Relaxed structures from a DFT study of these cases:
- the reaction OH* + AcOH → OAc* + H2O (AcOH = acetic acid) on amorphous HfO2 with 6.7 OH per nm²
- acetic acid adsorbed on amorphous HfO2 with 6.7 OH per nm²
- the reaction AcOH → OAc* + H* (by O-H scission; AcOH = acetic acid) on amorphous HfO2 with 6.7 OH per nm²

They can include metastable forms and reference structures, such as a clean host or a free molecule. Learned potentials proposed many of the starting structures, and made any amorphous part.

A slab (H14Hf28O63), relaxed in r2SCAN+rVV10 with the first 49 atoms held:
105
Lattice="11.0452 0 0 -0.3012 10.8186 0 0 0 32.5" pbc="T T F"
H 3.936 6.808 6
O 4.147 7.473 6.655
H 0.503 1.544 7.021
H 2.618 3.776 7.005
O 1.034 0.885 7.479
O 1.971 3.436 7.627
H 6.892 8.544 7.691
O 1.544 9.102 7.869
O 9.528 8.735 8.066
Hf 3.057 7.979 8.209
H 4.377 10.627 8.22
O 2.018 6.307 8.3
O 4.565 9.685 8.312
O 6.901 8.257 8.61
Hf -0.088 9.996 8.559
O 10.165 4.413 8.75
Hf 2.333 1.742 8.914
O 4.261 1.958 8.916
Hf 1.026 4.792 8.981
H 6.879 6.044 8.958
O 9.872 0.572 9.287
O 6.962 5.309 9.578
O 7.571 2.533 9.751
Hf 8.725 8.243 9.782
O 1.72 0.124 9.932
Hf 5.617 9.168 10.042
O 1.548 3.061 10.13
Hf 8.717 4.309 10.109
O 3.958 7.954 10.117
Hf 5.618 2.347 10.356
O 9.403 6.454 10.389
O 10.53 9.066 10.431
O 5.564 0.263 10.567
Hf 8.797 1.012 10.78
O 7.66 9.826 10.836
O 0.983 5.385 10.872
O 5.046 4.194 10.951
O 6.887 7.56 10.973
O 9.74 2.813 11.216
Hf 6.206 5.764 11.69
O 1.466 8.172 11.661
Hf 0.733 10.249 11.7
Hf -0.152 6.857 11.828
Hf 0.517 3.438 11.92
O 7.726 4.499 11.956
O 4.279 2.079 12.061
O 6.846 1.814 12.203
Hf 3.387 7.977 12.179
O 5.192 9.052 12.168
O 9.956 0.164 12.263
O 0.979 1.477 12.338
O 4.173 6.113 12.327
O 2.797 10.177 12.549
Hf 5.154 0.3 12.634
O 10.298 5.038 12.595
Hf 7.384 8.697 12.744
Hf 4.026 4.005 12.765
O 9.406 8.09 12.791
O 2.09 3.87 13.16
O 6.733 6.885 13.466
O 6.689 10.459 13.489
Hf 7.481 3.126 13.61
O 5.774 4.244 13.606
O 0.45 9.904 13.728
O 0.391 6.87 13.918
Hf 10.789 1.063 13.99
O -0.07 3.154 14.23
O 3.019 8.108 14.241
O 8.86 1.726 14.261
O 4.431 0.149 14.532
Hf 10.226 5.153 14.58
O 8.282 4.7 14.801
Hf 10.156 8.594 14.752
O 7.942 8.764 14.834
Hf 2.248 10.082 14.76
H 5.799 4.863 14.924
O 3.201 5.198 15.013
Hf 7.912 0.13 15.142
O 1.574 1.225 15.069
O 6.563 1.866 15.095
Hf 1.864 3.326 15.161
O 3.906 2.858 15.298
Hf 7.418 6.694 15.374
Hf 1.93 6.8 15.376
O 9.629 10.519 15.393
O 9.459 6.838 15.619
O 0.747 5.048 15.821
O 5.882 5.304 15.843
O 0.994 8.619 15.859
Hf 4.929 1.322 16.087
O 3.113 10.675 16.709
O 6.244 10.695 16.708
Hf 4.189 4.667 16.8
O 6.63 7.649 16.947
H 6.151 9.765 16.991
O 2.349 3.587 17.247
O 2.963 6.452 17.17
H 6.038 7.148 17.528
H 2.507 10.731 17.453
O 5.032 2.791 17.618
H 1.677 4.167 17.625
H 3.169 6.918 17.983
H 5.284 2.777 18.542
O 4.919 5.516 18.488
H 5.698 5.191 18.943

A slab (C2H16Hf28O64), relaxed in r2SCAN+rVV10 with the first 49 atoms held:
110
Lattice="11.0452 0 0 -0.3012 10.8186 0 0 0 32.5" pbc="T T F"
H 3.936 6.808 6
O 4.147 7.473 6.655
H 0.503 1.544 7.021
H 2.618 3.776 7.005
O 1.034 0.885 7.479
O 1.971 3.436 7.627
H 6.892 8.544 7.691
O 1.544 9.102 7.869
O 9.528 8.735 8.066
Hf 3.057 7.979 8.209
H 4.377 10.627 8.22
O 2.018 6.307 8.3
O 4.565 9.685 8.312
O 6.901 8.257 8.61
Hf -0.088 9.996 8.559
O 10.165 4.413 8.75
Hf 2.333 1.742 8.914
O 4.261 1.958 8.916
Hf 1.026 4.792 8.981
H 6.879 6.044 8.958
O 9.872 0.572 9.287
O 6.962 5.309 9.578
O 7.571 2.533 9.751
Hf 8.725 8.243 9.782
O 1.72 0.124 9.932
Hf 5.617 9.168 10.042
O 1.548 3.061 10.13
Hf 8.717 4.309 10.109
O 3.958 7.954 10.117
Hf 5.618 2.347 10.356
O 9.403 6.454 10.389
O 10.53 9.066 10.431
O 5.564 0.263 10.567
Hf 8.797 1.012 10.78
O 7.66 9.826 10.836
O 0.983 5.385 10.872
O 5.046 4.194 10.951
O 6.887 7.56 10.973
O 9.74 2.813 11.216
Hf 6.206 5.764 11.69
O 1.466 8.172 11.661
Hf 0.733 10.249 11.7
Hf -0.152 6.857 11.828
Hf 0.517 3.438 11.92
O 7.726 4.499 11.956
O 4.279 2.079 12.061
O 6.846 1.814 12.203
Hf 3.387 7.977 12.179
O 5.192 9.052 12.168
O 9.972 0.166 12.258
O 0.987 1.485 12.342
O 4.169 6.116 12.326
Hf 5.176 0.303 12.631
O 10.305 5.044 12.614
O 2.799 10.174 12.555
Hf 4.006 3.999 12.725
O 9.416 8.104 12.781
Hf 7.387 8.678 12.758
O 2.08 3.863 13.169
O 6.79 6.859 13.479
O 6.689 10.45 13.494
Hf 7.488 3.143 13.617
O 5.754 4.242 13.553
O 0.459 9.913 13.735
O 0.393 6.887 13.926
Hf 10.796 1.071 13.993
O 8.862 1.726 14.23
O 3.013 8.107 14.246
O -0.076 3.161 14.258
O 4.422 0.196 14.52
Hf 10.185 5.169 14.603
H 5.717 4.964 14.734
Hf 10.147 8.604 14.744
O 8.267 4.673 14.818
O 7.984 8.796 14.84
Hf 2.257 10.098 14.751
O 3.161 5.191 15.013
Hf 7.922 0.145 15.133
O 1.587 1.238 15.076
O 6.569 1.894 15.09
Hf 1.842 3.345 15.173
O 3.908 2.888 15.349
Hf 1.905 6.823 15.375
O 9.644 10.545 15.405
Hf 7.344 6.762 15.481
O 9.43 6.867 15.601
O 5.774 5.383 15.677
O 0.723 5.075 15.845
O 1.004 8.621 15.884
Hf 4.959 1.309 16.094
O 6.018 8.067 16.363
H 5.178 7.68 16.633
Hf 4.22 4.638 16.696
H 6.05 9.701 16.715
O 3.133 10.663 16.707
O 6.226 10.692 16.669
O 3.108 6.47 17.158
O 2.356 3.646 17.265
H 2.523 10.718 17.447
O 5.065 2.819 17.606
H 1.678 4.243 17.603
O 7.483 6.069 17.602
H 3.178 6.957 17.982
O 5.43 5.451 18.306
H 5.637 2.92 18.368
C 6.656 5.77 18.491
C 7.128 5.76 19.92
H 8.075 6.284 20.019
H 7.265 4.723 20.237
H 6.37 6.197 20.568

A slab (C2H16Hf28O64), relaxed in r2SCAN+rVV10 with the first 49 atoms held:
110
Lattice="11.0452 0 0 -0.3012 10.8186 0 0 0 32.5" pbc="T T F"
H 3.936 6.808 6
O 4.146 7.474 6.655
H 0.503 1.544 7.021
H 2.618 3.776 7.005
O 1.034 0.885 7.479
O 1.971 3.436 7.627
H 6.892 8.544 7.691
O 1.544 9.102 7.87
O 9.528 8.735 8.066
Hf 3.057 7.979 8.209
H 4.377 10.627 8.22
O 2.018 6.307 8.3
O 4.565 9.685 8.312
O 6.901 8.256 8.61
Hf -0.088 9.996 8.558
O 10.165 4.413 8.75
Hf 2.333 1.742 8.914
O 4.261 1.958 8.916
Hf 1.026 4.792 8.981
H 6.879 6.044 8.958
O 9.872 0.572 9.287
O 6.962 5.309 9.578
O 7.57 2.533 9.751
Hf 8.725 8.243 9.782
O 1.72 0.124 9.932
Hf 5.617 9.168 10.042
O 1.548 3.061 10.13
Hf 8.717 4.309 10.109
O 3.958 7.954 10.117
Hf 5.618 2.347 10.356
O 9.403 6.454 10.39
O 10.53 9.066 10.431
O 5.564 0.263 10.567
Hf 8.797 1.012 10.78
O 7.66 9.826 10.836
O 0.983 5.385 10.872
O 5.046 4.194 10.951
O 6.887 7.56 10.973
O 9.74 2.813 11.216
Hf 6.206 5.764 11.69
O 1.466 8.172 11.661
Hf 0.732 10.249 11.7
Hf -0.152 6.857 11.828
Hf 0.517 3.438 11.92
O 7.726 4.499 11.956
O 4.279 2.08 12.061
O 6.846 1.814 12.203
Hf 3.387 7.977 12.179
O 5.192 9.052 12.168
O 9.972 0.166 12.258
O 0.987 1.485 12.342
O 4.169 6.116 12.326
Hf 5.176 0.303 12.632
O 10.305 5.044 12.613
O 2.799 10.174 12.555
Hf 4.006 3.999 12.725
O 9.417 8.104 12.781
Hf 7.387 8.678 12.758
O 2.08 3.862 13.169
O 6.79 6.859 13.479
O 6.689 10.45 13.494
Hf 7.488 3.144 13.617
O 5.754 4.242 13.554
O 0.46 9.913 13.736
O 0.394 6.887 13.926
Hf 10.796 1.071 13.994
O 8.862 1.726 14.23
O 3.013 8.107 14.247
O -0.077 3.161 14.258
O 4.421 0.198 14.521
Hf 10.185 5.169 14.602
H 5.716 4.966 14.731
Hf 10.147 8.605 14.744
O 8.266 4.674 14.817
O 7.984 8.796 14.841
Hf 2.257 10.097 14.751
O 3.16 5.191 15.012
Hf 7.921 0.145 15.133
O 1.586 1.239 15.077
O 6.568 1.894 15.09
Hf 1.841 3.345 15.173
O 3.907 2.888 15.349
Hf 1.904 6.823 15.375
O 9.644 10.545 15.405
Hf 7.344 6.762 15.481
O 9.431 6.866 15.601
O 5.772 5.386 15.674
O 0.723 5.075 15.846
O 1.004 8.621 15.884
Hf 4.959 1.311 16.095
O 6.012 8.068 16.358
H 5.161 7.688 16.599
Hf 4.221 4.639 16.694
H 6.047 9.701 16.712
O 3.134 10.664 16.707
O 6.225 10.692 16.669
O 3.11 6.472 17.156
O 2.358 3.647 17.265
H 2.524 10.716 17.448
O 5.071 2.823 17.605
H 1.68 4.242 17.606
O 7.479 6.075 17.599
H 3.184 6.958 17.98
H 5.668 2.931 18.346
O 5.427 5.457 18.307
C 6.64 5.821 18.492
C 7.073 5.993 19.923
H 8.143 5.823 20.018
H 6.874 7.03 20.204
H 6.506 5.348 20.59
